Relaxed structures from a DFT study of these cases:
- a single Cu adatom on bare AlN(10-10)
- a 2-atom Cu cluster on bare AlN(10-10)
- a 3-atom Cu cluster on bare AlN(10-10)
- a 4-atom Cu cluster on bare AlN(10-10)
- a 5-atom Cu cluster on bare AlN(10-10)
- a 6-atom Cu cluster on bare AlN(10-10)

They can include metastable forms and reference structures, such as a clean host or a free molecule. Learned potentials proposed many of the starting structures, and made any amorphous part.

A slab (Al48Cu3N48, net moment 1 μB), relaxed in r2SCAN+rVV10 with the first 48 atoms held:
99
Lattice="10.556 0 0 -4.6852 8.7729 0 0 0 27.4" pbc="T T F"
N 8.3 0.931 2
N 0.482 2.393 2
N 3.22 3.856 2
N 5.958 5.318 2
N -1.861 6.78 2
N 0.877 8.242 2
Al 1.306 0.851 2.201
Al 4.044 2.313 2.201
Al 6.782 3.775 2.201
Al -1.037 5.237 2.201
Al 1.701 6.699 2.201
Al 4.439 8.161 2.201
Al 6.656 0.716 2.763
N 3.024 0.928 2.84
Al -1.162 2.178 2.763
N 5.762 2.39 2.84
Al 1.576 3.64 2.763
N -2.057 3.853 2.84
Al 4.313 5.102 2.763
N 0.681 5.315 2.84
Al -3.505 6.564 2.763
N 3.419 6.777 2.84
Al -0.767 8.026 2.763
N -4.399 8.239 2.84
N 6.92 0.221 4.64
N -0.898 1.683 4.64
N 1.84 3.146 4.64
N 4.577 4.608 4.64
N -3.241 6.07 4.64
N -0.503 7.532 4.64
Al -0.01 0.019 4.68
Al 2.728 1.482 4.68
Al 5.466 2.944 4.68
Al -2.352 4.406 4.68
Al 0.386 5.868 4.68
Al 3.124 7.33 4.68
Al 5.277 0.003 5.512
N 1.644 0.218 5.535
Al 8.015 1.465 5.512
N 4.381 1.681 5.535
Al 0.197 2.927 5.512
N 7.119 3.143 5.535
Al 2.935 4.389 5.512
N -0.699 4.605 5.535
Al 5.672 5.852 5.512
N 2.039 6.067 5.535
Al -2.146 7.314 5.512
N 4.776 7.529 5.535
Al 1.374 0.735 7.343
N 8.283 0.945 7.322
Al 4.109 2.198 7.35
N 0.48 2.415 7.322
Al 6.839 3.667 7.337
N 3.223 3.882 7.33
Al -0.979 5.13 7.338
N 5.951 5.339 7.313
Al 1.76 6.581 7.35
N -1.875 6.797 7.313
Al 4.497 8.04 7.344
N 0.853 8.255 7.33
Al 6.631 0.736 8.178
N 3.013 0.957 8.22
Al -1.171 2.194 8.162
N 5.763 2.417 8.233
Al 1.572 3.672 8.178
N -2.06 3.859 8.217
Al 4.318 5.15 8.205
N 0.658 5.328 8.233
Al -3.531 6.613 8.19
N 3.401 6.802 8.221
Al -0.809 8.049 8.206
N -4.42 8.278 8.201
N 6.922 0.187 10.022
N -0.886 1.661 10.006
N 1.867 3.125 10.022
Al -2.35 4.401 10.018
N 4.609 4.601 10.029
N -3.234 6.058 9.951
N -0.516 7.502 10.03
Al 2.749 1.426 10.099
Al 5.454 2.913 10.084
Al 0.418 5.861 10.085
Al 3.158 7.281 10.099
Al -4.662 8.732 10.074
Al 5.2 0.098 10.667
Al 7.977 1.52 10.659
Al 0.173 2.989 10.659
Al 2.9 4.506 10.667
N 1.641 0.207 10.857
N 4.397 1.657 10.867
N 7.149 3.096 10.901
N -0.677 4.553 10.901
Al 5.666 5.947 10.881
N 2.049 6.04 10.868
Al -2.221 7.373 10.882
N 4.788 7.524 10.857
Cu 6.816 4.301 12.366
Cu -1.496 5.5 12.365
Cu -3.477 6.51 13.023

A slab (Al48Cu3N48, net moment 1 μB), relaxed in r2SCAN+rVV10 with the first 48 atoms held:
99
Lattice="10.556 0 0 -4.6852 8.7729 0 0 0 27.4" pbc="T T F"
N 8.3 0.931 2
N 0.482 2.393 2
N 3.22 3.856 2
N 5.958 5.318 2
N -1.861 6.78 2
N 0.877 8.242 2
Al 1.306 0.851 2.201
Al 4.044 2.313 2.201
Al 6.782 3.775 2.201
Al -1.037 5.237 2.201
Al 1.701 6.699 2.201
Al 4.439 8.161 2.201
Al 6.656 0.716 2.763
N 3.024 0.928 2.84
Al -1.162 2.178 2.763
N 5.762 2.39 2.84
Al 1.576 3.64 2.763
N -2.057 3.853 2.84
Al 4.313 5.102 2.763
N 0.681 5.315 2.84
Al -3.505 6.564 2.763
N 3.419 6.777 2.84
Al -0.767 8.026 2.763
N -4.399 8.239 2.84
N 6.92 0.221 4.64
N -0.898 1.683 4.64
N 1.84 3.146 4.64
N 4.577 4.608 4.64
N -3.241 6.07 4.64
N -0.503 7.532 4.64
Al -0.01 0.019 4.68
Al 2.728 1.482 4.68
Al 5.466 2.944 4.68
Al -2.352 4.406 4.68
Al 0.386 5.868 4.68
Al 3.124 7.33 4.68
Al 5.277 0.003 5.512
N 1.644 0.218 5.535
Al 8.015 1.465 5.512
N 4.381 1.681 5.535
Al 0.197 2.927 5.512
N 7.119 3.143 5.535
Al 2.935 4.389 5.512
N -0.699 4.605 5.535
Al 5.672 5.852 5.512
N 2.039 6.067 5.535
Al -2.146 7.314 5.512
N 4.776 7.529 5.535
Al 1.369 0.737 7.344
N 8.294 0.951 7.324
Al 4.103 2.2 7.345
N 0.475 2.416 7.333
Al 6.843 3.663 7.345
N 3.208 3.875 7.318
Al -0.976 5.121 7.345
N 5.947 5.338 7.319
Al 1.759 6.582 7.335
N -1.876 6.798 7.333
Al 4.504 8.049 7.335
N 0.865 8.259 7.324
Al 6.635 0.758 8.173
N 3.008 0.954 8.22
Al -1.181 2.217 8.187
N 5.749 2.414 8.206
Al 1.574 3.674 8.204
N -2.07 3.881 8.22
Al 4.3 5.124 8.189
N 0.673 5.339 8.218
Al 7.024 6.585 8.202
N 3.408 6.798 8.2
Al -0.789 8.064 8.185
N 6.141 8.26 8.218
N 6.936 0.194 10.004
N -0.884 1.658 10.032
N 1.865 3.13 10.043
N 4.59 4.579 9.98
N 7.313 6.039 10.043
Al 3.136 7.303 10.008
N -0.489 7.505 10.03
Al 0.04 0.005 10.062
Al 2.75 1.449 10.101
Al 5.484 2.911 10.079
Al 8.22 4.369 10.101
Al 0.373 5.818 10.063
Al 5.225 0.115 10.684
Al 7.952 1.571 10.692
Al 0.148 3.038 10.679
Al -2.209 7.415 10.675
N 4.398 1.659 10.846
N 7.126 3.118 10.847
Al 2.952 4.427 10.83
Al 5.628 5.859 10.815
N 2.046 6.033 10.799
N 4.803 7.503 10.795
N 1.659 0.193 10.864
N -0.688 4.58 10.865
Cu 2.434 6.168 12.643
Cu 4.457 7.304 12.635
Cu 3.266 7.082 14.573

A slab (Al48Cu3N48, net moment 1 μB), relaxed in PBEsol with the first 48 atoms held:
99
Lattice="10.556 0 0 -4.6852 8.7729 0 0 0 27.4" pbc="T T F"
N 8.3 0.931 2
N 0.482 2.393 2
N 3.22 3.856 2
N 5.958 5.318 2
N -1.861 6.78 2
N 0.877 8.242 2
Al 1.306 0.851 2.201
Al 4.044 2.313 2.201
Al 6.782 3.775 2.201
Al -1.037 5.237 2.201
Al 1.701 6.699 2.201
Al 4.439 8.161 2.201
Al 6.656 0.716 2.763
N 3.024 0.928 2.84
Al -1.162 2.178 2.763
N 5.762 2.39 2.84
Al 1.576 3.64 2.763
N -2.057 3.853 2.84
Al 4.313 5.102 2.763
N 0.681 5.315 2.84
Al -3.505 6.564 2.763
N 3.419 6.777 2.84
Al -0.767 8.026 2.763
N -4.399 8.239 2.84
N 6.92 0.221 4.64
N -0.898 1.683 4.64
N 1.84 3.146 4.64
N 4.577 4.608 4.64
N -3.241 6.07 4.64
N -0.503 7.532 4.64
Al -0.01 0.019 4.68
Al 2.728 1.482 4.68
Al 5.466 2.944 4.68
Al -2.352 4.406 4.68
Al 0.386 5.868 4.68
Al 3.124 7.33 4.68
Al 5.277 0.003 5.512
N 1.644 0.218 5.535
Al 8.015 1.465 5.512
N 4.381 1.681 5.535
Al 0.197 2.927 5.512
N 7.119 3.143 5.535
Al 2.935 4.389 5.512
N -0.699 4.605 5.535
Al 5.672 5.852 5.512
N 2.039 6.067 5.535
Al -2.146 7.314 5.512
N 4.776 7.529 5.535
Al 1.375 0.735 7.349
N 8.281 0.946 7.326
N 0.48 2.417 7.326
Al 6.84 3.667 7.346
N 3.223 3.884 7.334
Al -0.98 5.128 7.346
N 5.951 5.34 7.316
N -1.876 6.797 7.316
Al 4.497 8.04 7.349
N 0.851 8.255 7.334
Al 4.111 2.198 7.357
Al 1.759 6.579 7.357
Al 6.63 0.736 8.189
N 3.012 0.959 8.234
Al -1.17 2.193 8.173
N 5.763 2.42 8.249
Al 1.573 3.673 8.189
N -2.061 3.861 8.235
Al 4.319 5.149 8.217
N 0.656 5.33 8.249
Al -3.531 6.613 8.199
N 3.4 6.803 8.234
Al -0.81 8.048 8.217
N -4.421 8.28 8.213
N 6.919 0.183 10.031
N -0.885 1.658 10.014
N 1.872 3.125 10.031
Al -2.35 4.401 10.043
N 4.613 4.605 10.044
N -3.236 6.061 9.965
N -0.521 7.501 10.044
Al 2.752 1.424 10.114
Al 5.455 2.912 10.105
Al 0.418 5.86 10.105
Al 3.158 7.279 10.114
Al -4.661 8.729 10.087
Al 5.196 0.1 10.682
Al 7.979 1.514 10.677
Al 0.177 2.984 10.677
Al 2.899 4.51 10.682
N 1.635 0.218 10.891
N 4.394 1.663 10.903
N 7.149 3.091 10.936
N -0.673 4.552 10.936
N 2.046 6.047 10.903
Al 5.666 5.952 10.909
Al -2.226 7.375 10.909
N 4.781 7.536 10.891
Cu 6.821 4.304 12.374
Cu -1.499 5.498 12.374
Cu -3.476 6.509 13.031

A slab (Al48Cu3N48, net moment 1 μB), relaxed in rev-vdW-DF2 with the first 48 atoms held:
99
Lattice="10.556 0 0 -4.6852 8.7729 0 0 0 27.4" pbc="T T F"
N 8.3 0.931 2
N 0.482 2.393 2
N 3.22 3.856 2
N 5.958 5.318 2
N -1.861 6.78 2
N 0.877 8.242 2
Al 1.306 0.851 2.201
Al 4.044 2.313 2.201
Al 6.782 3.775 2.201
Al -1.037 5.237 2.201
Al 1.701 6.699 2.201
Al 4.439 8.161 2.201
Al 6.656 0.716 2.763
N 3.024 0.928 2.84
Al -1.162 2.178 2.763
N 5.762 2.39 2.84
Al 1.576 3.64 2.763
N -2.057 3.853 2.84
Al 4.313 5.102 2.763
N 0.681 5.315 2.84
Al -3.505 6.564 2.763
N 3.419 6.777 2.84
Al -0.767 8.026 2.763
N -4.399 8.239 2.84
N 6.92 0.221 4.64
N -0.898 1.683 4.64
N 1.84 3.146 4.64
N 4.577 4.608 4.64
N -3.241 6.07 4.64
N -0.503 7.532 4.64
Al -0.01 0.019 4.68
Al 2.728 1.482 4.68
Al 5.466 2.944 4.68
Al -2.352 4.406 4.68
Al 0.386 5.868 4.68
Al 3.124 7.33 4.68
Al 5.277 0.003 5.512
N 1.644 0.218 5.535
Al 8.015 1.465 5.512
N 4.381 1.681 5.535
Al 0.197 2.927 5.512
N 7.119 3.143 5.535
Al 2.935 4.389 5.512
N -0.699 4.605 5.535
Al 5.672 5.852 5.512
N 2.039 6.067 5.535
Al -2.146 7.314 5.512
N 4.776 7.529 5.535
N 8.282 0.947 7.331
N 0.479 2.417 7.331
N 3.222 3.885 7.34
N 5.951 5.341 7.324
N -1.876 6.798 7.324
N 0.852 8.257 7.34
Al 1.374 0.734 7.355
Al 4.109 2.198 7.362
Al 6.84 3.666 7.351
Al -0.979 5.128 7.351
Al 1.76 6.581 7.362
Al 4.498 8.04 7.356
Al 6.631 0.736 8.201
N 3.012 0.959 8.246
Al -1.171 2.194 8.186
Al 1.572 3.672 8.201
N -2.062 3.863 8.245
Al 4.318 5.148 8.23
Al -3.529 6.61 8.217
N 3.399 6.803 8.246
Al -0.808 8.048 8.229
N -4.42 8.278 8.226
N 5.761 2.419 8.258
N 0.658 5.332 8.258
N 6.92 0.183 10.049
N -0.885 1.658 10.032
N 1.871 3.125 10.049
N -3.235 6.058 9.991
Al 2.751 1.425 10.132
Al 5.457 2.911 10.119
Al -2.348 4.399 10.06
N 4.613 4.603 10.063
Al 0.418 5.857 10.119
Al 3.158 7.279 10.133
N -0.519 7.5 10.063
Al -4.661 8.729 10.106
Al 5.2 0.093 10.719
Al 7.983 1.507 10.714
Al 0.18 2.977 10.715
Al 2.902 4.503 10.719
N 1.637 0.215 10.91
N 4.396 1.661 10.92
Al 5.667 5.948 10.937
N 2.047 6.044 10.92
Al -2.223 7.372 10.937
N 4.783 7.533 10.91
N 7.151 3.092 10.951
N -0.674 4.55 10.951
Cu 6.803 4.286 12.442
Cu -1.474 5.504 12.442
Cu -3.482 6.521 13.103

A slab (Al48Cu3N48, net moment 1 μB), relaxed in PBEsol with the first 48 atoms held:
99
Lattice="10.556 0 0 -4.6852 8.7729 0 0 0 27.4" pbc="T T F"
N 8.3 0.931 2
N 0.482 2.393 2
N 3.22 3.856 2
N 5.958 5.318 2
N -1.861 6.78 2
N 0.877 8.242 2
Al 1.306 0.851 2.201
Al 4.044 2.313 2.201
Al 6.782 3.775 2.201
Al -1.037 5.237 2.201
Al 1.701 6.699 2.201
Al 4.439 8.161 2.201
Al 6.656 0.716 2.763
N 3.024 0.928 2.84
Al -1.162 2.178 2.763
N 5.762 2.39 2.84
Al 1.576 3.64 2.763
N -2.057 3.853 2.84
Al 4.313 5.102 2.763
N 0.681 5.315 2.84
Al -3.505 6.564 2.763
N 3.419 6.777 2.84
Al -0.767 8.026 2.763
N -4.399 8.239 2.84
N 6.92 0.221 4.64
N -0.898 1.683 4.64
N 1.84 3.146 4.64
N 4.577 4.608 4.64
N -3.241 6.07 4.64
N -0.503 7.532 4.64
Al -0.01 0.019 4.68
Al 2.728 1.482 4.68
Al 5.466 2.944 4.68
Al -2.352 4.406 4.68
Al 0.386 5.868 4.68
Al 3.124 7.33 4.68
Al 5.277 0.003 5.512
N 1.644 0.218 5.535
Al 8.015 1.465 5.512
N 4.381 1.681 5.535
Al 0.197 2.927 5.512
N 7.119 3.143 5.535
Al 2.935 4.389 5.512
N -0.699 4.605 5.535
Al 5.672 5.852 5.512
N 2.039 6.067 5.535
Al -2.146 7.314 5.512
N 4.776 7.529 5.535
N 8.293 0.952 7.328
N 0.474 2.418 7.337
N 3.208 3.876 7.322
N 5.946 5.339 7.322
Al 1.759 6.582 7.342
N -1.876 6.799 7.337
Al 4.504 8.048 7.342
N 0.865 8.259 7.328
Al 1.369 0.736 7.351
Al 4.103 2.199 7.351
Al 6.843 3.663 7.351
Al -0.976 5.12 7.351
Al 6.635 0.757 8.185
N 3.007 0.957 8.234
Al -1.182 2.216 8.198
N 5.748 2.416 8.22
Al 1.575 3.672 8.216
N -2.071 3.883 8.234
Al 4.301 5.123 8.199
N 0.672 5.34 8.232
Al 7.024 6.583 8.215
N 3.407 6.799 8.215
Al -0.788 8.064 8.198
N 6.141 8.261 8.231
N 6.936 0.193 10.015
N -0.884 1.657 10.043
N 4.591 4.579 9.993
Al 3.138 7.3 10.027
N -0.489 7.505 10.042
Al 0.045 0.005 10.076
Al 2.752 1.447 10.116
Al 5.485 2.908 10.095
N 1.867 3.13 10.056
Al 8.22 4.366 10.116
Al 0.37 5.815 10.078
N 7.312 6.038 10.056
Al 5.226 0.115 10.706
Al 7.951 1.57 10.711
Al 0.148 3.041 10.691
Al -2.212 7.418 10.69
Al 5.628 5.855 10.843
N 2.04 6.034 10.828
N 4.804 7.509 10.826
N 1.657 0.201 10.9
N 4.395 1.666 10.883
N 7.123 3.123 10.884
Al 2.956 4.424 10.855
N -0.693 4.585 10.899
Cu 2.43 6.175 12.656
Cu 4.454 7.305 12.65
Cu 3.247 7.11 14.585

A slab (Al48Cu3N48, net moment 1 μB), relaxed in rev-vdW-DF2 with the first 48 atoms held:
99
Lattice="10.556 0 0 -4.6852 8.7729 0 0 0 27.4" pbc="T T F"
N 8.3 0.931 2
N 0.482 2.393 2
N 3.22 3.856 2
N 5.958 5.318 2
N -1.861 6.78 2
N 0.877 8.242 2
Al 1.306 0.851 2.201
Al 4.044 2.313 2.201
Al 6.782 3.775 2.201
Al -1.037 5.237 2.201
Al 1.701 6.699 2.201
Al 4.439 8.161 2.201
Al 6.656 0.716 2.763
N 3.024 0.928 2.84
Al -1.162 2.178 2.763
N 5.762 2.39 2.84
Al 1.576 3.64 2.763
N -2.057 3.853 2.84
Al 4.313 5.102 2.763
N 0.681 5.315 2.84
Al -3.505 6.564 2.763
N 3.419 6.777 2.84
Al -0.767 8.026 2.763
N -4.399 8.239 2.84
N 6.92 0.221 4.64
N -0.898 1.683 4.64
N 1.84 3.146 4.64
N 4.577 4.608 4.64
N -3.241 6.07 4.64
N -0.503 7.532 4.64
Al -0.01 0.019 4.68
Al 2.728 1.482 4.68
Al 5.466 2.944 4.68
Al -2.352 4.406 4.68
Al 0.386 5.868 4.68
Al 3.124 7.33 4.68
Al 5.277 0.003 5.512
N 1.644 0.218 5.535
Al 8.015 1.465 5.512
N 4.381 1.681 5.535
Al 0.197 2.927 5.512
N 7.119 3.143 5.535
Al 2.935 4.389 5.512
N -0.699 4.605 5.535
Al 5.672 5.852 5.512
N 2.039 6.067 5.535
Al -2.146 7.314 5.512
N 4.776 7.529 5.535
N 8.293 0.952 7.335
N 0.473 2.417 7.342
N 3.207 3.876 7.329
N 5.947 5.339 7.329
Al 1.76 6.581 7.347
N -1.875 6.8 7.342
Al 4.504 8.047 7.348
N 0.865 8.26 7.335
Al 1.369 0.735 7.357
Al 4.103 2.198 7.357
Al 6.844 3.662 7.357
Al -0.975 5.12 7.357
Al 6.635 0.755 8.198
N 3.006 0.956 8.247
Al -1.181 2.216 8.21
N 5.748 2.416 8.233
Al 1.574 3.671 8.226
N -2.07 3.883 8.247
Al 4.301 5.122 8.212
N 0.673 5.341 8.245
Al 7.026 6.583 8.225
N 3.407 6.799 8.228
Al -0.788 8.063 8.21
N 6.14 8.261 8.245
N 6.937 0.192 10.038
N 4.59 4.581 10.015
Al 3.139 7.298 10.044
Al 0.041 0.002 10.097
Al 2.75 1.446 10.135
N -0.884 1.656 10.061
Al 5.484 2.91 10.113
N 1.864 3.128 10.071
Al 8.221 4.367 10.135
Al 0.375 5.816 10.098
N 7.316 6.039 10.071
N -0.488 7.504 10.06
Al 5.226 0.112 10.739
Al 7.953 1.567 10.744
Al 0.15 3.033 10.73
Al -2.207 7.412 10.729
N 1.656 0.197 10.919
N 4.395 1.665 10.9
N 7.124 3.123 10.901
Al 2.953 4.419 10.88
N -0.689 4.583 10.918
Al 5.634 5.854 10.868
N 2.047 6.034 10.855
N 4.801 7.504 10.854
Cu 2.41 6.163 12.715
Cu 4.472 7.314 12.71
Cu 3.283 7.042 14.678

A slab (Al48Cu4N48), relaxed in r2SCAN+rVV10 with the first 48 atoms held:
100
Lattice="10.556 0 0 -4.6852 8.7729 0 0 0 27.4" pbc="T T F"
N 8.3 0.931 2
N 0.482 2.393 2
N 3.22 3.856 2
N 5.958 5.318 2
N -1.861 6.78 2
N 0.877 8.242 2
Al 1.306 0.851 2.201
Al 4.044 2.313 2.201
Al 6.782 3.775 2.201
Al -1.037 5.237 2.201
Al 1.701 6.699 2.201
Al 4.439 8.161 2.201
Al 6.656 0.716 2.763
N 3.024 0.928 2.84
Al -1.162 2.178 2.763
N 5.762 2.39 2.84
Al 1.576 3.64 2.763
N -2.057 3.853 2.84
Al 4.313 5.102 2.763
N 0.681 5.315 2.84
Al -3.505 6.564 2.763
N 3.419 6.777 2.84
Al -0.767 8.026 2.763
N -4.399 8.239 2.84
N 6.92 0.221 4.64
N -0.898 1.683 4.64
N 1.84 3.146 4.64
N 4.577 4.608 4.64
N -3.241 6.07 4.64
N -0.503 7.532 4.64
Al -0.01 0.019 4.68
Al 2.728 1.482 4.68
Al 5.466 2.944 4.68
Al -2.352 4.406 4.68
Al 0.386 5.868 4.68
Al 3.124 7.33 4.68
Al 5.277 0.003 5.512
N 1.644 0.218 5.535
Al 8.015 1.465 5.512
N 4.381 1.681 5.535
Al 0.197 2.927 5.512
N 7.119 3.143 5.535
Al 2.935 4.389 5.512
N -0.699 4.605 5.535
Al 5.672 5.852 5.512
N 2.039 6.067 5.535
Al -2.146 7.314 5.512
N 4.776 7.529 5.535
N 8.289 0.946 7.311
Al 4.106 2.2 7.342
N 0.472 2.412 7.329
Al 6.843 3.667 7.348
N 3.216 3.878 7.324
Al -0.976 5.126 7.343
N 5.955 5.346 7.334
Al 1.756 6.589 7.342
N -1.873 6.794 7.307
Al 4.502 8.039 7.35
N 0.856 8.259 7.309
Al 1.37 0.732 7.352
Al 6.627 0.753 8.157
N 3.014 0.972 8.225
Al 9.371 2.199 8.178
N 5.74 2.425 8.227
Al 1.571 3.661 8.177
N -2.062 3.875 8.226
Al 4.307 5.131 8.185
N 0.679 5.324 8.237
Al -3.5 6.61 8.218
N 3.396 6.783 8.233
Al -0.809 8.062 8.181
N -4.414 8.263 8.219
N 6.937 0.199 9.94
N -0.531 7.501 9.939
N 9.656 1.636 10.012
N 1.877 3.143 10.032
N 4.577 4.595 10.05
N -3.214 6.063 10.038
Al 2.766 1.428 10.106
Al 5.483 2.906 10.103
Al 8.19 4.369 10.078
Al 0.364 5.858 10.055
Al 3.156 7.329 10.078
Al -4.654 8.74 10.097
Al 5.243 0.011 10.693
Al 7.936 1.548 10.664
Al 0.173 2.947 10.666
Al 2.867 4.532 10.686
Al 5.638 5.974 10.683
N 1.651 0.226 10.862
N 4.416 1.651 10.923
N 7.13 3.11 10.868
N -0.665 4.51 10.871
N 4.782 7.507 10.866
N 2.012 6.097 10.968
Al -2.158 7.404 10.98
Cu -1.203 5.587 12.361
Cu 1.285 7.273 12.44
Cu 4.991 0.833 12.787
Cu -0.91 7.654 13.207

A slab (Al48Cu4N48), relaxed in r2SCAN+rVV10 with the first 48 atoms held:
100
Lattice="10.556 0 0 -4.6852 8.7729 0 0 0 27.4" pbc="T T F"
N 8.3 0.931 2
N 0.482 2.393 2
N 3.22 3.856 2
N 5.958 5.318 2
N -1.861 6.78 2
N 0.877 8.242 2
Al 1.306 0.851 2.201
Al 4.044 2.313 2.201
Al 6.782 3.775 2.201
Al -1.037 5.237 2.201
Al 1.701 6.699 2.201
Al 4.439 8.161 2.201
Al 6.656 0.716 2.763
N 3.024 0.928 2.84
Al -1.162 2.178 2.763
N 5.762 2.39 2.84
Al 1.576 3.64 2.763
N -2.057 3.853 2.84
Al 4.313 5.102 2.763
N 0.681 5.315 2.84
Al -3.505 6.564 2.763
N 3.419 6.777 2.84
Al -0.767 8.026 2.763
N -4.399 8.239 2.84
N 6.92 0.221 4.64
N -0.898 1.683 4.64
N 1.84 3.146 4.64
N 4.577 4.608 4.64
N -3.241 6.07 4.64
N -0.503 7.532 4.64
Al -0.01 0.019 4.68
Al 2.728 1.482 4.68
Al 5.466 2.944 4.68
Al -2.352 4.406 4.68
Al 0.386 5.868 4.68
Al 3.124 7.33 4.68
Al 5.277 0.003 5.512
N 1.644 0.218 5.535
Al 8.015 1.465 5.512
N 4.381 1.681 5.535
Al 0.197 2.927 5.512
N 7.119 3.143 5.535
Al 2.935 4.389 5.512
N -0.699 4.605 5.535
Al 5.672 5.852 5.512
N 2.039 6.067 5.535
Al -2.146 7.314 5.512
N 4.776 7.529 5.535
Al 1.368 0.734 7.348
N 8.297 0.953 7.324
Al 4.102 2.2 7.344
N 0.478 2.418 7.339
Al 6.843 3.664 7.345
N 3.205 3.873 7.311
Al -0.974 5.121 7.348
N 5.951 5.339 7.311
Al 1.757 6.582 7.333
N -1.879 6.796 7.339
Al 4.505 8.05 7.333
N 0.861 8.257 7.324
Al 6.635 0.756 8.167
N 3.006 0.957 8.225
Al -1.18 2.22 8.188
N 5.751 2.409 8.201
Al 1.584 3.673 8.218
N -2.07 3.883 8.225
Al 4.301 5.125 8.169
N 0.678 5.337 8.223
Al 7.019 6.576 8.217
N 3.408 6.798 8.193
Al -0.792 8.065 8.188
N 6.14 8.255 8.223
N 4.594 4.576 9.924
N 6.937 0.191 9.995
N -0.878 1.658 10.033
Al 3.139 7.302 9.993
N -0.492 7.499 10.031
Al 0.043 0.001 10.063
Al 2.752 1.452 10.11
Al 5.483 2.912 10.069
N 1.882 3.144 10.073
Al 8.215 4.37 10.11
Al 0.372 5.814 10.063
N 7.293 6.034 10.072
Al 5.228 0.108 10.682
Al 7.954 1.566 10.683
Al 0.155 3.039 10.679
Al -2.214 7.411 10.678
N 4.405 1.656 10.849
N 7.125 3.11 10.849
N 2.051 6.03 10.793
N 4.802 7.497 10.793
N 1.659 0.193 10.872
Al 3.005 4.431 10.873
N -0.688 4.578 10.872
Al 5.599 5.816 10.87
Cu 2.311 6.347 12.624
Cu 4.39 7.455 12.624
Cu 4.328 5.062 13.033
Cu 3.289 7.019 14.58

A slab (Al48Cu4N48), relaxed in r2SCAN+rVV10 with the first 48 atoms held:
100
Lattice="10.556 0 0 -4.6852 8.7729 0 0 0 27.4" pbc="T T F"
N 8.3 0.931 2
N 0.482 2.393 2
N 3.22 3.856 2
N 5.958 5.318 2
N -1.861 6.78 2
N 0.877 8.242 2
Al 1.306 0.851 2.201
Al 4.044 2.313 2.201
Al 6.782 3.775 2.201
Al -1.037 5.237 2.201
Al 1.701 6.699 2.201
Al 4.439 8.161 2.201
Al 6.656 0.716 2.763
N 3.024 0.928 2.84
Al -1.162 2.178 2.763
N 5.762 2.39 2.84
Al 1.576 3.64 2.763
N -2.057 3.853 2.84
Al 4.313 5.102 2.763
N 0.681 5.315 2.84
Al -3.505 6.564 2.763
N 3.419 6.777 2.84
Al -0.767 8.026 2.763
N -4.399 8.239 2.84
N 6.92 0.221 4.64
N -0.898 1.683 4.64
N 1.84 3.146 4.64
N 4.577 4.608 4.64
N -3.241 6.07 4.64
N -0.503 7.532 4.64
Al -0.01 0.019 4.68
Al 2.728 1.482 4.68
Al 5.466 2.944 4.68
Al -2.352 4.406 4.68
Al 0.386 5.868 4.68
Al 3.124 7.33 4.68
Al 5.277 0.003 5.512
N 1.644 0.218 5.535
Al 8.015 1.465 5.512
N 4.381 1.681 5.535
Al 0.197 2.927 5.512
N 7.119 3.143 5.535
Al 2.935 4.389 5.512
N -0.699 4.605 5.535
Al 5.672 5.852 5.512
N 2.039 6.067 5.535
Al -2.146 7.314 5.512
N 4.776 7.529 5.535
Al 1.372 0.735 7.341
N 8.289 0.951 7.322
Al 4.107 2.201 7.349
N 0.474 2.414 7.327
Al 6.84 3.667 7.34
N 3.215 3.879 7.327
Al -0.979 5.122 7.349
N 5.947 5.337 7.314
Al 1.76 6.58 7.341
N -1.878 6.797 7.327
Al 4.499 8.048 7.335
N 0.864 8.26 7.327
Al 6.639 0.753 8.179
N 3.012 0.954 8.221
Al 9.373 2.213 8.179
N 5.758 2.42 8.227
Al 1.565 3.676 8.187
N 8.477 3.872 8.228
Al 4.312 5.141 8.2
N 0.666 5.338 8.221
Al 7.02 6.586 8.2
N 3.408 6.802 8.202
Al -0.791 8.055 8.187
N 6.141 8.262 8.202
Al 0.041 0.001 10.035
N 6.928 0.194 10.007
N -0.88 1.662 10.008
N 1.862 3.121 10.032
N 4.605 4.601 10.011
N 7.304 6.043 10.011
Al 3.111 7.278 10.035
N -0.496 7.499 10.032
Al 2.752 1.442 10.103
Al 5.469 2.912 10.081
Al -2.327 4.385 10.082
Al 0.405 5.826 10.102
Al 5.216 0.108 10.666
Al 0.144 3.037 10.666
Al 2.903 4.499 10.678
Al -2.219 7.401 10.677
Al 8.003 1.487 10.751
N 4.777 7.529 10.773
N 1.655 0.189 10.852
N 4.402 1.658 10.865
N 7.156 3.072 10.915
N -0.692 4.576 10.864
N 2.057 6.041 10.852
Al 5.654 5.884 10.957
Cu 6.571 4.163 12.39
Cu 4.588 7.88 12.592
Cu 5.614 5.95 13.495
Cu 4.685 7.688 14.832
